Relaxed crystal structures

ZrCu3 (Pmmn), relaxed in r2SCAN:
{"group": "Pmmn", "origin": 2, "cell": {"a": 4.432, "b": 5.701, "c": 4.493}, "sites": [["Zr", "2a", 0.25, 0.25, 0.1586], ["Cu", "2b", 0.25, 0.75, 0.1974], ["Cu", "4e", 0.25, 0.5108, 0.6625]]}
